Relaxed surfaces of Y4InN3 (P63/mmc)

Miller indices refer to the conventional cell with roughly a = 3.5 Å, c = 27.1 Å. A slab's termination, or an adsorbate's site, needn't be the most stable one. Unless it was free, the lattice is the bulk crystal's, which may come from another functional.

A (0001) slab (2 In, 6 N and 8 Y atoms), relaxed in RPBE with the first 11 atoms held:
16
Lattice="3.5258 0 0 -1.7629 3.0535 0 0 0 40.0227" pbc="T T F"
N 0 0 11.8
Y 1.763 1.018 13.176
N 0 2.036 14.72
Y 0 0 15.95
In 1.763 1.018 18.658
Y 0 0 21.365
N 0 2.036 22.595
Y 1.763 1.018 24.139
N 0 0 25.515
Y 0 2.036 26.892
N 1.763 1.018 28.435
Y 0 0 7.648
N 1.763 1.018 8.878
Y 0 2.036 10.419
Y 0 0 29.67
In 0 2.036 32.38

A (0001) slab with N added as an adsorbate (6 In, 19 N and 24 Y atoms), relaxed in RPBE with the first 39 atoms held:
49
Lattice="0 6.1069 0 -5.2888 3.0535 0 0 0 40.0227" pbc="T T F"
In -3.526 2.036 6.393
In 0 2.036 6.393
In -1.763 5.089 6.393
Y 0 0 9.103
Y -1.763 3.053 9.103
Y -3.526 6.107 9.103
N -1.763 1.018 10.337
N -3.526 4.071 10.337
N 0 4.071 10.337
Y -3.526 2.036 11.881
Y 0 2.036 11.881
Y -1.763 5.089 11.881
N 0 0 13.258
N -1.763 3.053 13.258
N -3.526 6.107 13.258
Y -1.763 1.018 14.634
Y -3.526 4.071 14.634
Y 0 4.071 14.634
N -3.526 2.036 16.178
N 0 2.036 16.178
N -1.763 5.089 16.178
Y 0 0 17.408
Y -1.763 3.053 17.408
Y -3.526 6.107 17.408
In -1.763 1.018 20.115
In -3.526 4.071 20.115
In 0 4.071 20.115
Y 0 0 22.823
Y -1.763 3.053 22.823
Y -3.526 6.107 22.823
N -3.526 2.036 24.052
N 0 2.036 24.052
N -1.763 5.089 24.052
Y -1.763 1.018 25.596
Y -3.526 4.071 25.596
Y 0 4.071 25.596
N 0 0 26.973
N -1.763 3.053 26.973
N -3.526 6.107 26.973
Y -3.526 2.036 28.324
Y 0 2.036 28.398
Y -1.763 5.089 28.398
N -1.79 1.033 29.849
N -3.527 4.038 29.848
N -5.26 7.142 29.848
Y -5.155 2.976 31.173
Y -1.897 2.976 31.176
Y -3.526 6.261 31.176
N -3.527 2.036 32.234

A (10-17) slab (10 In, 30 N and 40 Y atoms), relaxed in r2SCAN with the first 26 atoms held:
80
Lattice="3.4939 0 0 1.7469 34.3477 0 0 0 27.0503" pbc="T T F"
N 3.494 17.889 11.413
Y 1.747 19.486 11.383
N 3.494 27.724 11.43
Y 1.747 32.938 11.67
In 3.494 22.185 12.216
Y 3.494 25.505 12.254
N 1.747 30.616 12.414
Y 1.747 1.379 12.574
In 1.747 4.7 12.613
Y 1.747 28.294 13.158
Y 3.494 7.399 13.445
N 1.747 8.996 13.415
N 3.494 33.508 13.398
Y 3.494 10.81 13.555
N 1.747 12.509 13.605
Y 3.494 14.209 13.655
N 1.747 16.023 13.795
Y 3.494 17.62 13.765
N 1.747 25.859 13.812
Y 3.494 31.072 14.052
In 1.747 20.319 14.598
Y 1.747 23.64 14.636
N 3.494 28.75 14.796
In 3.494 2.834 14.995
Y 1.747 33.861 14.956
Y 3.494 26.429 15.54
Y 1.747 4.866 7.814
In 1.747 8.256 7.954
N 1.747 33.961 8.011
Y 1.747 31.929 8.552
Y 3.494 11.21 8.653
N 1.747 12.741 8.776
Y 1.747 0.478 8.949
N 1.747 3.046 8.872
Y 3.494 14.515 8.9
N 1.747 16.237 8.975
Y 3.494 17.854 9.02
Y 3.494 21.26 8.977
N 1.747 19.721 9.089
N 1.747 29.545 9.374
In 1.747 23.914 9.851
Y 1.747 27.472 9.861
In 3.494 6.566 10.147
N 3.494 32.376 10.051
Y 3.494 3.181 10.215
Y 3.494 30.107 10.747
Y 1.747 9.265 11.04
N 3.494 10.869 10.992
N 3.494 1.026 11.162
Y 1.747 12.649 11.185
N 3.494 14.367 11.214
Y 1.747 16.054 11.339
Y 1.747 5.504 15.785
N 3.494 7.153 15.832
Y 1.747 8.961 15.88
N 1.747 31.667 15.862
N 3.494 10.657 16.003
Y 1.747 12.371 16.03
N 3.494 14.156 16.227
Y 1.747 15.757 16.18
N 3.494 24.058 16.299
Y 1.747 29.244 16.4
Y 3.494 21.73 16.978
In 3.494 18.457 17.108
N 1.747 26.97 17.279
In 1.747 1.055 17.397
Y 3.494 31.873 17.385
Y 1.747 24.433 17.923
N 3.494 29.71 17.876
N 1.747 5.283 18.099
Y 3.494 3.749 18.214
Y 3.494 7.151 18.179
N 1.747 8.784 18.24
Y 3.494 10.499 18.318
N 1.747 22.111 18.317
N 1.747 12.285 18.44
Y 3.494 13.814 18.565
Y 3.494 27.644 18.661
In 1.747 16.805 19.281
Y 1.747 20.257 19.458

A (10-16) slab (10 In, 30 N and 40 Y atoms), relaxed in r2SCAN:
80
Lattice="3.4939 0 0 0 32.5691 0 0 0 27.1715" pbc="T T F"
Y 1.747 0.346 7.807
Y 0 3.348 8.221
In 0 6.636 8.185
N 0 27.842 8.243
Y 1.747 19.579 8.302
N 0 18.074 8.618
Y 1.747 9.632 8.721
Y 1.747 16.257 8.705
N 0 11.155 8.757
Y 1.747 12.939 8.778
N 0 14.628 8.759
Y 0 25.872 8.769
In 0 22.301 8.891
N 1.747 31.155 8.938
Y 1.747 28.77 9.154
N 0 1.302 9.303
N 1.747 26.208 10.312
Y 0 31.454 10.32
In 1.747 5.074 10.503
Y 1.747 1.792 10.838
Y 0 18.097 10.964
N 1.747 9.433 11.073
N 1.747 12.931 11.1
Y 0 14.628 11.125
N 1.747 16.444 11.057
Y 0 7.835 11.197
Y 0 11.228 11.167
In 1.747 20.844 11.234
Y 1.747 24.083 11.207
N 0 29.297 11.284
Y 0 27.032 11.889
N 1.747 32.292 12.029
N 0 24.488 12.707
Y 1.747 29.799 12.753
In 0 3.479 13.001
Y 0 0.168 13.501
Y 1.747 16.323 13.472
N 0 7.726 13.584
Y 1.747 9.527 13.601
N 0 11.225 13.586
Y 1.747 12.922 13.57
N 0 14.724 13.588
N 1.747 27.509 13.586
Y 1.747 6.127 13.699
Y 0 22.281 13.671
In 0 18.971 14.171
Y 1.747 25.219 14.419
N 0 30.53 14.464
N 1.747 22.726 15.142
Y 0 27.986 15.282
In 1.747 1.606 15.937
N 0 25.722 15.887
Y 0 7.822 16.046
Y 0 11.221 16.005
Y 0 14.614 15.974
Y 1.747 30.935 15.965
N 1.747 6.005 16.114
N 1.747 9.518 16.071
N 1.747 13.016 16.099
Y 0 4.353 16.207
Y 1.747 20.658 16.334
In 1.747 17.376 16.668
Y 0 23.564 16.852
N 1.747 28.81 16.859
N 0 21.147 17.869
Y 1.747 26.249 18.018
N 1.747 23.864 18.233
In 0 0.149 18.281
N 0 7.821 18.413
Y 1.747 9.51 18.394
N 0 11.294 18.415
Y 0 29.147 18.403
Y 1.747 6.192 18.466
Y 1.747 12.817 18.451
N 0 4.375 18.553
Y 1.747 2.87 18.87
N 0 27.176 18.928
In 0 15.814 18.986
Y 0 19.101 18.95
Y 1.747 22.104 19.365

A (10-16) slab (14 In, 42 N and 56 Y atoms), relaxed in r2SCAN:
112
Lattice="3.4939 0 0 0 32.5691 0 0 0 32.1957" pbc="T T F"
Y 1.747 0.354 7.77
Y 0 3.366 8.216
In 0 6.668 8.209
N 0 27.791 8.222
Y 1.747 19.596 8.327
N 0 18.084 8.595
Y 1.747 9.615 8.74
N 0 14.616 8.736
Y 1.747 16.242 8.671
N 0 11.141 8.778
Y 1.747 12.919 8.775
Y 0 25.83 8.783
N 1.747 31.145 8.863
In 0 22.288 8.994
Y 1.747 28.73 9.122
N 0 1.314 9.265
N 1.747 26.17 10.314
Y 0 31.425 10.251
In 1.747 5.077 10.507
Y 1.747 1.785 10.819
Y 0 18.071 10.922
N 1.747 16.429 11.015
N 1.747 9.423 11.103
N 1.747 12.92 11.1
Y 0 14.621 11.108
Y 0 7.84 11.247
Y 0 11.222 11.186
N 0 29.279 11.215
Y 1.747 24.089 11.264
In 1.747 20.815 11.374
Y 0 26.994 11.911
N 1.747 32.269 11.944
Y 1.747 29.765 12.679
N 0 24.545 12.793
In 0 3.41 13.102
Y 0 0.106 13.412
Y 1.747 16.335 13.434
N 0 7.731 13.615
N 0 11.232 13.616
Y 1.747 12.928 13.577
N 0 14.739 13.561
N 1.747 27.517 13.563
Y 1.747 9.534 13.665
Y 1.747 6.134 13.754
Y 0 22.387 13.759
In 0 19.059 14.055
N 0 30.498 14.405
Y 1.747 25.245 14.474
Y 0 28.07 15.209
N 1.747 22.873 15.308
In 1.747 1.676 15.713
Y 1.747 30.929 15.896
Y 0 11.236 16.048
Y 0 14.652 15.951
N 1.747 6.029 16.12
Y 0 7.84 16.147
N 1.747 9.538 16.098
N 1.747 13.047 16.076
N 0 25.823 16.098
Y 0 4.424 16.245
Y 1.747 20.716 16.3
In 1.747 17.4 16.482
N 1.747 28.773 16.888
Y 0 23.575 16.986
Y 1.747 26.4 17.722
N 0 21.147 17.79
In 0 0.017 18.14
Y 1.747 12.942 18.442
Y 0 29.258 18.436
Y 1.747 9.542 18.531
N 0 4.337 18.635
Y 1.747 6.148 18.619
N 0 7.844 18.579
N 0 11.345 18.581
N 1.747 24.128 18.632
Y 1.747 2.741 18.762
Y 0 18.97 18.784
In 0 15.666 19.094
N 0 27.1 19.403
Y 1.747 21.881 19.516
N 1.747 19.376 20.252
Y 0 24.651 20.285
In 1.747 30.83 20.821
Y 0 11.236 20.948
Y 1.747 27.557 20.931
Y 0 7.854 21.009
N 0 22.367 20.981
Y 0 4.455 21.088
N 1.747 6.156 21.096
N 1.747 9.653 21.093
N 1.747 2.647 21.181
Y 0 1.005 21.273
Y 1.747 17.291 21.377
In 1.747 13.999 21.688
Y 0 20.22 21.945
N 1.747 25.475 21.882
N 0 17.762 22.931
Y 1.747 22.915 23.073
In 0 29.357 23.201
N 1.747 20.5 23.332
Y 1.747 6.157 23.421
N 0 7.935 23.418
Y 0 25.815 23.412
Y 1.747 2.834 23.525
N 0 4.46 23.46
Y 1.747 9.461 23.455
N 0 0.992 23.601
Y 1.747 32.049 23.869
In 0 12.409 23.986
Y 0 15.71 23.98
N 0 23.854 23.974
Y 1.747 18.722 24.426

A (10-13) slab (12 In, 36 N and 48 Y atoms), relaxed in r2SCAN with the first 33 atoms held:
96
Lattice="3.4939 0 0 1.7469 28.5228 0 0 0 35.2143" pbc="T T F"
N 1.747 20.654 14.737
Y 3.494 5.058 14.821
In 1.747 2.236 14.938
N 3.494 12.34 15.138
Y 1.747 10.584 15.612
Y 3.494 27.616 16.01
N 3.494 8.965 16.133
Y 1.747 24.685 16.091
Y 3.494 21.768 16.175
Y 1.747 18.838 16.255
Y 1.747 7.346 16.653
N 3.494 5.59 17.128
In 1.747 15.695 17.328
Y 3.494 12.873 17.445
N 3.494 25.799 17.528
N 3.494 19.691 17.606
N 1.747 22.745 17.567
Y 1.747 4.095 17.69
In 3.494 1.273 17.806
N 1.747 11.377 18.007
Y 3.494 9.621 18.481
Y 1.747 26.653 18.879
N 1.747 8.002 19.001
Y 1.747 20.805 19.044
Y 3.494 23.722 18.959
Y 3.494 17.875 19.124
Y 3.494 6.383 19.522
N 1.747 4.627 19.996
In 3.494 14.732 20.197
Y 1.747 11.91 20.313
N 3.494 21.782 20.436
N 1.747 24.836 20.397
N 1.747 18.728 20.474
Y 3.494 21.745 7.766
In 3.494 18.514 8.68
Y 1.747 15.725 8.858
N 1.747 22.422 8.963
N 3.494 14.337 9.484
Y 1.747 12.539 10.04
N 3.494 10.993 10.522
Y 1.747 20.682 10.54
Y 3.494 23.639 10.582
Y 1.747 9.342 11.02
N 3.494 7.646 11.506
In 1.747 17.638 11.513
Y 3.494 14.88 11.751
N 3.494 21.574 11.843
N 1.747 24.377 11.823
Y 1.747 6.154 11.894
In 3.494 3.294 12.175
N 3.494 27.612 12.219
N 1.747 13.326 12.258
Y 3.494 0.117 12.837
Y 3.494 11.597 12.812
Y 3.494 25.731 13.174
N 1.747 9.951 13.259
Y 3.494 19.765 13.388
Y 1.747 22.706 13.374
Y 3.494 8.317 13.806
N 1.747 6.575 14.229
In 3.494 16.655 14.511
Y 1.747 13.864 14.616
N 3.494 23.619 14.75
N 1.747 26.657 14.774
Y 3.494 3.106 20.522
In 1.747 0.318 20.633
N 3.494 10.406 20.904
Y 1.747 8.659 21.328
Y 3.494 25.733 21.747
Y 1.747 22.807 21.824
N 3.494 7.029 21.876
Y 3.494 19.865 21.88
Y 1.747 16.921 22.162
Y 1.747 5.38 22.324
N 3.494 3.656 22.881
In 1.747 13.76 22.912
Y 3.494 10.843 23.234
N 3.494 17.988 23.315
N 1.747 20.857 23.302
N 3.494 23.916 23.256
Y 1.747 2.098 23.392
N 1.747 9.354 23.624
In 1.747 27.853 23.658
Y 3.494 7.645 24.111
N 1.747 6 24.61
Y 3.494 21.909 24.642
Y 1.747 24.808 24.62
Y 1.747 18.989 24.663
Y 3.494 4.447 25.096
N 1.747 2.658 25.653
N 3.494 20.013 26.131
N 1.747 22.917 26.189
Y 3.494 1.265 26.29
In 3.494 26.999 26.487
Y 1.747 20.854 27.354
Y 3.494 23.837 27.431

A (10-17) slab (10 In, 30 N and 40 Y atoms), relaxed in r2SCAN with the first 31 atoms held:
80
Lattice="3.4939 0 0 1.7469 34.3477 0 0 0 26.6648" pbc="T T F"
N 1.747 24.178 11.214
N 1.747 34.014 11.232
Y 3.494 32.417 11.262
Y 1.747 1.48 11.371
N 3.494 3.18 11.422
Y 1.747 4.88 11.472
N 3.494 6.694 11.611
Y 1.747 8.291 11.581
N 3.494 16.529 11.629
Y 1.747 21.743 11.869
In 3.494 10.99 12.414
Y 3.494 14.31 12.453
N 1.747 19.421 12.613
Y 3.494 24.532 12.772
In 3.494 27.852 12.811
Y 1.747 17.099 13.356
N 3.494 22.313 13.596
Y 1.747 30.551 13.644
N 3.494 32.148 13.614
N 1.747 1.314 13.804
Y 1.747 33.962 13.753
Y 3.494 3.014 13.854
N 1.747 4.828 13.993
Y 3.494 6.425 13.963
N 1.747 14.664 14.011
Y 3.494 19.877 14.251
In 1.747 9.124 14.796
Y 1.747 12.445 14.835
N 3.494 17.555 14.995
Y 1.747 22.666 15.154
In 1.747 25.987 15.193
Y 3.494 17.821 7.771
In 3.494 14.427 7.992
Y 3.494 28.097 8.004
N 1.747 22.961 8.227
In 3.494 31.454 8.158
Y 1.747 20.95 8.629
Y 3.494 0.009 8.872
N 1.747 1.551 8.977
Y 3.494 3.319 9.079
N 1.747 5.052 9.14
N 1.747 18.209 9.131
N 3.494 26.299 9.08
Y 3.494 6.674 9.194
Y 3.494 10.068 9.157
Y 3.494 23.796 9.188
N 1.747 8.541 9.272
In 1.747 12.699 10.021
Y 1.747 16.082 10.131
N 3.494 21.14 10.241
In 1.747 29.763 10.334
Y 1.747 26.406 10.422
Y 3.494 18.936 10.986
Y 3.494 15.264 15.712
N 1.747 20.485 16.047
Y 3.494 28.644 15.979
N 1.747 30.29 16.028
Y 3.494 32.089 16.073
Y 1.747 1.138 16.209
N 1.747 33.784 16.198
N 3.494 2.923 16.436
Y 1.747 4.54 16.37
N 3.494 12.982 16.394
Y 1.747 18.107 16.573
In 3.494 7.231 17.1
Y 3.494 10.453 17.55
N 1.747 15.878 17.52
Y 3.494 20.735 17.57
In 3.494 24.221 17.579
Y 1.747 13.334 18.008
N 3.494 18.59 18.062
N 3.494 28.421 18.295
N 1.747 11.29 18.431
Y 1.747 26.887 18.412
Y 1.747 30.273 18.374
N 3.494 31.914 18.439
Y 1.747 33.594 18.508
N 1.747 1.059 18.637
Y 3.494 2.527 18.726
Y 3.494 16.576 18.862

A (10-18) slab (10 In, 30 N and 40 Y atoms), relaxed in r2SCAN with the first 30 atoms held:
80
Lattice="3.4939 0 0 0 36.2918 0 0 0 26.572" pbc="T T F"
N 0 23.38 11.482
N 1.747 31.04 11.571
In 0 17.801 11.902
Y 1.747 28.566 12.064
Y 0 2.966 12.159
N 1.747 4.562 12.234
Y 0 21.112 12.159
Y 0 6.362 12.492
N 1.747 8.055 12.654
N 1.747 26.201 12.654
Y 0 9.748 12.815
N 1.747 11.549 13.074
Y 0 13.144 13.148
Y 0 31.29 13.148
Y 1.747 23.836 13.243
In 0 34.601 13.405
N 1.747 21.362 13.736
N 0 29.022 13.825
In 1.747 15.783 14.157
Y 0 26.548 14.318
Y 1.747 0.948 14.413
Y 1.747 19.094 14.413
N 0 2.543 14.488
Y 1.747 4.344 14.746
N 0 6.037 14.908
N 0 24.183 14.908
Y 1.747 7.73 15.07
N 0 9.531 15.328
Y 1.747 11.126 15.403
Y 1.747 29.272 15.403
Y 0 7.161 7.653
N 1.747 8.622 7.852
Y 0 10.418 8.1
N 1.747 12.093 8.278
Y 0 13.724 8.452
N 1.747 29.826 8.461
Y 0 17.105 8.629
Y 0 35.125 8.62
N 1.747 15.568 8.65
Y 1.747 27.774 8.88
In 0 2.166 8.999
N 1.747 25.325 9.549
Y 0 30.638 9.465
N 0 33.236 9.543
In 1.747 19.69 9.663
Y 1.747 4.96 9.861
N 0 6.583 9.908
Y 1.747 23.231 9.9
Y 1.747 8.37 10.263
N 0 10.072 10.39
N 0 28.109 10.409
Y 1.747 11.761 10.626
N 0 13.557 10.793
Y 1.747 15.197 10.943
Y 1.747 33.264 10.885
Y 0 25.807 10.95
In 1.747 0.334 11.093
Y 0 21.787 15.509
In 1.747 32.577 15.9
N 0 19.392 16.101
N 1.747 27.011 16.17
In 0 13.753 16.532
Y 1.747 24.557 16.538
Y 0 17.027 16.624
N 1.747 0.541 16.696
Y 0 35.294 16.696
Y 0 2.402 16.903
N 1.747 4.021 17.064
Y 0 5.747 17.237
N 1.747 22.224 17.272
N 1.747 7.513 17.458
Y 0 9.044 17.662
Y 0 27.102 17.71
In 0 30.584 17.728
Y 1.747 19.655 17.754
N 1.747 17.315 17.986
N 0 24.917 18.042
In 1.747 11.959 18.578
Y 0 22.809 18.695
Y 1.747 15.388 18.999

A (10-19) slab (10 In, 30 N and 40 Y atoms), relaxed in r2SCAN with the first 27 atoms held:
80
Lattice="3.4939 0 0 1.7469 38.3762 0 0 0 25.6867" pbc="T T F"
In 3.494 6.194 11.026
N 3.494 0.6 11.117
Y 3.494 17.648 11.109
Y 3.494 29.031 11.121
N 1.747 19.43 11.472
Y 1.747 36.478 11.464
Y 3.494 21.019 11.641
N 1.747 34.082 11.914
Y 1.747 8.769 12.187
N 3.494 10.358 12.355
Y 1.747 31.686 12.364
Y 1.747 0.757 12.707
Y 1.747 12.14 12.719
N 1.747 29.188 12.711
In 1.747 23.593 12.802
N 3.494 13.82 12.98
In 1.747 4.047 13.158
Y 1.747 15.501 13.241
N 3.494 36.829 13.249
Y 1.747 26.884 13.253
N 3.494 17.283 13.604
Y 3.494 34.331 13.596
Y 1.747 18.872 13.773
N 3.494 31.935 14.046
Y 3.494 6.622 14.319
N 1.747 8.21 14.487
Y 3.494 29.539 14.496
Y 1.747 13.213 7.931
N 1.747 37.949 7.943
N 3.494 14.666 8.205
Y 1.747 35.877 8.236
Y 1.747 4.86 8.435
Y 1.747 16.433 8.544
N 3.494 18.119 8.811
N 1.747 33.379 8.755
In 1.747 27.494 8.924
Y 1.747 0.328 8.99
In 1.747 8.145 8.996
Y 1.747 31.28 8.951
Y 1.747 19.727 9.077
N 1.747 2.91 9.225
N 3.494 21.566 9.381
Y 1.747 23.09 9.472
N 3.494 36.105 9.777
Y 3.494 10.896 10.01
N 1.747 12.513 10.147
Y 3.494 33.783 10.185
N 3.494 31.282 10.497
Y 3.494 2.859 10.569
Y 3.494 14.277 10.605
In 3.494 25.594 10.692
N 1.747 15.97 10.815
Y 3.494 10.012 14.775
Y 1.747 36.965 14.892
In 3.494 21.444 15.015
N 3.494 27.095 14.964
N 1.747 11.681 15.114
Y 3.494 13.373 15.343
Y 3.494 24.691 15.322
N 1.747 34.672 15.483
In 3.494 1.865 15.552
Y 1.747 32.216 15.701
N 1.747 15.14 15.805
Y 3.494 16.757 15.949
N 1.747 29.848 16.289
Y 1.747 4.545 16.485
N 3.494 6.08 16.569
Y 1.747 27.248 16.608
N 1.747 24.898 16.692
Y 1.747 7.931 16.862
In 1.747 19.541 16.994
Y 3.494 34.675 17.031
N 3.494 9.534 17.109
N 3.494 32.474 17.222
In 3.494 38.136 17.273
Y 1.747 11.207 17.378
Y 1.747 22.908 17.588
N 3.494 12.978 17.736
Y 3.494 30.334 17.746
Y 1.747 14.426 18.021

A (10-18) slab (10 In, 30 N and 40 Y atoms), relaxed in r2SCAN:
80
Lattice="3.4939 0 0 0 36.2918 0 0 0 26.4834" pbc="T T F"
N 0 0.172 7.709
Y 1.747 9.383 8.204
In 1.747 23.85 8.182
Y 1.747 27.11 8.293
Y 0 34.405 8.261
N 0 10.82 8.474
Y 1.747 1.03 8.595
Y 1.747 12.593 8.817
N 0 14.232 9.061
N 0 32.236 9.127
In 1.747 4.351 9.311
Y 1.747 15.84 9.277
Y 0 30.06 9.337
N 0 17.654 9.511
Y 1.747 19.181 9.478
N 0 27.377 9.732
N 1.747 34.922 9.801
In 0 21.898 9.913
Y 0 7.103 10.278
N 1.747 8.722 10.426
Y 0 25.131 10.522
Y 1.747 32.6 10.495
Y 0 10.487 10.881
N 1.747 30.199 10.963
N 1.747 12.163 11.096
Y 0 35.427 11.328
In 0 2.372 11.385
Y 0 13.833 11.416
N 1.747 15.602 11.624
Y 1.747 27.877 11.567
Y 0 17.222 11.808
N 1.747 25.396 12.107
N 0 33.162 12.305
Y 1.747 5.004 12.475
N 0 6.625 12.609
In 1.747 19.763 12.704
Y 1.747 23.017 12.692
Y 0 30.589 12.709
Y 1.747 8.389 12.952
N 0 10.073 13.242
N 0 28.219 13.242
Y 1.747 11.758 13.531
In 1.747 0.383 13.78
Y 0 25.85 13.775
Y 1.747 33.421 13.791
N 0 13.522 13.874
Y 1.747 15.142 14.008
N 0 23.276 14.178
N 1.747 31.042 14.377
Y 0 2.925 14.675
N 1.747 4.544 14.859
Y 1.747 28.561 14.917
Y 0 6.313 15.067
In 0 17.774 15.099
Y 0 21.011 15.155
N 1.747 7.984 15.387
N 1.747 26.239 15.52
Y 0 9.659 15.602
Y 1.747 23.839 15.988
Y 0 31.307 15.962
N 1.747 11.425 16.058
Y 0 13.043 16.205
In 0 34.541 16.57
N 1.747 21.517 16.683
N 0 29.062 16.752
Y 1.747 0.966 17.005
N 0 2.492 16.972
Y 0 26.378 17.146
Y 1.747 4.306 17.206
In 1.747 15.796 17.172
N 0 5.914 17.422
N 0 24.202 17.356
Y 1.747 7.554 17.666
Y 1.747 19.117 17.889
N 0 9.326 18.01
Y 0 22.033 18.222
Y 1.747 29.328 18.19
Y 1.747 10.763 18.279
In 1.747 32.588 18.302
N 0 19.975 18.775

A (10-14) slab (8 In, 24 N and 32 Y atoms), relaxed in r2SCAN with the first 24 atoms held:
64
Lattice="3.4939 0 0 0 29.625 0 0 0 26.9531" pbc="T T F"
N 1.747 12.087 11.432
Y 0 10.293 11.734
N 0 20.401 11.838
N 1.747 8.632 12.096
N 1.747 23.444 12.096
N 0 26.488 12.353
Y 0 6.97 12.457
N 1.747 5.176 12.759
In 1.747 0.813 13.016
Y 0 3.633 13.173
Y 0 18.446 13.173
Y 1.747 21.37 13.378
Y 0 24.282 13.576
Y 1.747 12.394 13.78
Y 1.747 27.206 13.78
In 0 15.214 13.937
N 0 10.851 14.194
Y 1.747 9.057 14.496
N 1.747 19.164 14.6
N 0 7.396 14.857
N 0 22.208 14.857
N 1.747 25.252 15.115
Y 1.747 5.734 15.219
N 0 3.94 15.521
Y 0 20.865 7.703
Y 1.747 23.87 8.019
Y 1.747 14.821 8.253
In 0 17.627 8.317
N 0 13.362 8.75
N 1.747 21.632 8.994
Y 1.747 11.532 9.115
N 0 24.412 9.262
N 0 9.929 9.433
Y 1.747 8.231 9.777
N 1.747 27.596 9.925
N 0 6.51 10.113
In 0 2.145 10.364
Y 1.747 4.981 10.36
Y 1.747 19.653 10.408
Y 0 22.597 10.683
Y 0 28.539 10.686
Y 1.747 25.665 10.779
In 1.747 16.521 11.014
Y 0 13.699 11.056
Y 1.747 2.328 15.897
In 0 29.131 15.939
Y 0 19.988 16.174
Y 1.747 17.113 16.267
Y 1.747 23.056 16.27
Y 0 25.999 16.545
Y 0 11.046 16.593
In 1.747 13.882 16.589
N 1.747 9.517 16.84
N 0 18.056 17.028
Y 0 7.797 17.176
N 1.747 6.098 17.52
N 1.747 21.24 17.691
Y 0 4.495 17.838
N 0 24.02 17.959
N 1.747 2.665 18.203
In 1.747 28.026 18.636
Y 0 1.206 18.701
Y 0 21.782 18.934
Y 1.747 24.787 19.25

A (20-23) slab (14 In, 42 N and 56 Y atoms), relaxed in r2SCAN with the first 68 atoms held:
112
Lattice="3.4939 0 0 1.7469 54.8363 0 0 0 30.0321" pbc="T T F"
Y 1.747 30.231 11.999
N 1.747 42.677 12.042
N 3.494 12.332 12.062
N 3.494 36.823 12.082
Y 3.494 49.269 12.126
In 1.747 19.165 12.187
N 3.494 1.508 12.291
Y 3.494 27.349 12.538
Y 3.494 16.397 12.745
Y 1.747 10.815 12.83
Y 3.494 41.016 12.786
N 3.494 53.334 12.808
Y 1.747 35.434 12.872
Y 1.747 24.482 13.079
N 1.747 50.323 13.326
In 3.494 32.666 13.43
Y 1.747 2.562 13.491
N 1.747 15.008 13.534
N 3.494 9.154 13.574
Y 3.494 21.6 13.618
N 1.747 39.499 13.554
In 3.494 46.333 13.679
N 1.747 28.675 13.783
Y 1.747 54.517 14.03
Y 1.747 43.564 14.237
Y 3.494 13.348 14.278
N 3.494 25.665 14.3
Y 3.494 37.982 14.322
Y 1.747 7.766 14.364
Y 3.494 51.65 14.571
N 1.747 22.655 14.818
In 3.494 4.997 14.922
N 1.747 11.831 15.046
Y 3.494 29.73 14.983
N 3.494 42.176 15.026
N 1.747 36.322 15.066
Y 1.747 48.768 15.11
In 3.494 18.664 15.171
N 1.747 1.007 15.275
Y 1.747 26.848 15.522
Y 1.747 15.896 15.729
Y 3.494 10.314 15.814
Y 1.747 40.516 15.77
N 1.747 52.833 15.792
Y 3.494 34.934 15.856
Y 3.494 23.981 16.063
N 3.494 49.823 16.31
In 1.747 32.165 16.414
Y 3.494 2.061 16.475
N 3.494 14.507 16.518
N 3.494 38.998 16.538
N 1.747 8.654 16.558
Y 1.747 21.099 16.602
In 1.747 45.832 16.663
N 3.494 28.174 16.767
Y 3.494 54.016 17.014
Y 3.494 43.063 17.221
Y 3.494 7.265 17.348
Y 1.747 12.847 17.262
N 1.747 25.164 17.284
Y 1.747 37.481 17.306
Y 1.747 51.149 17.555
N 3.494 22.154 17.802
In 1.747 4.496 17.906
N 3.494 11.33 18.03
Y 1.747 29.229 17.967
N 1.747 41.675 18.01
N 3.494 35.821 18.05
Y 3.494 22.613 7.743
In 3.494 47.31 7.919
Y 1.747 44.519 8.303
N 1.747 23.484 8.814
In 3.494 19.579 9.106
N 3.494 43.218 9.143
Y 1.747 49.853 9.193
Y 1.747 16.854 9.79
Y 1.747 41.534 9.949
Y 3.494 24.943 10.198
N 3.494 50.798 10.381
N 3.494 15.532 10.59
Y 1.747 22.001 10.641
In 1.747 46.882 10.591
N 3.494 40.058 10.657
N 1.747 25.868 11.315
Y 3.494 44.149 11.265
Y 1.747 13.842 11.392
N 3.494 29.188 11.368
Y 1.747 38.454 11.4
Y 1.747 52.264 11.664
N 3.494 23.115 11.788
N 3.494 0.447 18.36
Y 3.494 26.385 18.474
Y 1.747 9.84 18.69
Y 3.494 40.051 18.688
N 3.494 52.392 18.745
Y 1.747 34.362 18.835
Y 1.747 23.442 18.922
N 1.747 38.458 19.425
Y 1.747 1.614 19.525
N 3.494 8.211 19.487
In 3.494 31.637 19.479
N 1.747 27.601 19.836
Y 1.747 53.466 19.848
Y 3.494 36.99 20.14
N 3.494 24.69 20.181
Y 1.747 6.936 20.331
In 3.494 4.187 20.596
N 1.747 35.334 20.95
Y 3.494 28.758 21.033
Y 1.747 25.719 21.27
Y 3.494 34.061 21.817
In 1.747 31.308 22.164

A (0001) slab with N3Y4 beyond the crystal's formula (2 In, 9 N and 12 Y atoms), relaxed in r2SCAN:
23
Lattice="3.4939 0 0 -1.7469 3.0258 0 0 0 50.5835" pbc="T T F"
Y 0 0 7.639
N 1.747 1.009 8.904
Y 0 2.017 10.387
N 0 0 11.794
Y 1.747 1.009 13.121
N 0 2.017 14.665
Y 0 0 15.885
In 1.747 1.009 18.53
Y 0 0 21.169
N 0 2.017 22.409
Y 1.747 1.009 23.922
N 0 0 25.292
Y 0 2.017 26.661
N 1.747 1.009 28.174
Y 0 0 29.415
In 0 2.017 32.053
Y 0 0 34.699
N 1.747 1.009 35.919
Y 0 2.017 37.463
N 0 0 38.79
Y 1.747 1.009 40.197
N 0 2.017 41.68
Y 0 0 42.945

A (0001) slab with NY2 beyond the crystal's formula (2 In, 7 N and 10 Y atoms), relaxed in r2SCAN:
19
Lattice="3.4939 0 0 -1.7469 3.0258 0 0 0 45.078" pbc="T T F"
Y 0 2.017 7.67
N 0 0 8.986
Y 1.747 1.009 10.394
N 0 2.017 11.892
Y 0 0 13.123
In 1.747 1.009 15.773
Y 0 0 18.415
N 0 2.017 19.655
Y 1.747 1.009 21.17
N 0 0 22.539
Y 0 2.017 23.908
N 1.747 1.009 25.423
Y 0 0 26.663
In 0 2.017 29.305
Y 0 0 31.955
N 1.747 1.009 33.186
Y 0 2.017 34.684
N 0 0 36.092
Y 1.747 1.009 37.408
